Relaxed crystal structures

Bi6CoO12 (P-1), relaxed in r2SCAN:
{"group": "P-1", "cell": {"a": 6.404, "b": 6.932, "c": 13.27, "alpha": 100.21, "beta": 97.01, "gamma": 99.03}, "sites": [["Bi", "2i", 0.0847, 0.2432, 0.3081], ["Bi", "2i", 0.1144, 0.2699, 0.8154], ["Bi", "2i", 0.199, 0.8448, 0.9655], ["Bi", "2i", 0.2264, 0.8679, 0.4638], ["Bi", "2i", 0.3605, 0.4304, 0.6009], ["Bi", "2i", 0.3757, 0.4047, 0.1074], ["Co", "2i", 0.4843, 0.9875, 0.255], ["O", "2i", 0.0619, 0.3371, 0.1571], ["O", "2i", 0.0636, 0.1469, 0.9495], ["O", "2i", 0.0689, 0.5188, 0.6594], ["O", "2i", 0.0904, 0.1883, 0.459], ["O", "2i", 0.1888, 0.9467, 0.2732], ["O", "2i", 0.203, 0.974, 0.757], ["O", "2i", 0.2682, 0.5497, 0.9847], ["O", "2i", 0.3475, 0.6005, 0.4812], ["O", "2i", 0.4184, 0.309, 0.2982], ["O", "2i", 0.4283, 0.0118, 0.1303], ["O", "2i", 0.4499, 0.0297, 0.6054], ["O", "2i", 0.4773, 0.3162, 0.7941]]}

IrSb6O12 (R-3), relaxed in r2SCAN:
{"group": "R-3", "cell": {"a": 10.655, "c": 9.218}, "sites": [["Sb", "18f", 0.0475, 0.2163, 0.674], ["Ir", "3a", 0, 0, 0], ["O", "18f", 0.0388, 0.1784, 0.3735], ["O", "18f", 0.0465, 0.1693, 0.8836]]}
